Relaxed surfaces of MoSeTe (Pbca)

Miller indices refer to the conventional cell with roughly a = 6.8 Å, b = 5.9 Å, c = 14.9 Å. A slab's termination, or an adsorbate's site, needn't be the most stable one. Unless it was free, the lattice is the bulk crystal's, which may come from another functional.

A (001) slab (8 Mo, 8 Se and 8 Te atoms), relaxed in r2SCAN:
24
Lattice="5.9489 0 0 0 6.8589 0 0 0 25.57" pbc="T T F"
Te 0.599 0.832 7.29
Te 3.574 2.597 7.29
Se 0.609 4.301 7.585
Se 3.583 5.988 7.585
Mo 2.588 0.858 9.147
Mo 5.563 2.571 9.147
Mo 2.589 4.289 9.178
Mo 5.563 6 9.178
Se 0.607 0.871 10.742
Se 3.581 2.558 10.742
Te 0.602 4.265 11.037
Te 3.576 6.023 11.037
Te 2.373 0.836 14.533
Te 5.347 2.593 14.533
Se 2.368 4.301 14.828
Se 5.342 5.988 14.828
Mo 0.386 0.859 16.392
Mo 3.36 2.57 16.392
Mo 0.386 4.287 16.423
Mo 3.36 6.001 16.423
Se 2.366 0.871 17.985
Se 5.34 2.558 17.985
Te 2.375 4.262 18.28
Te 5.35 6.027 18.28
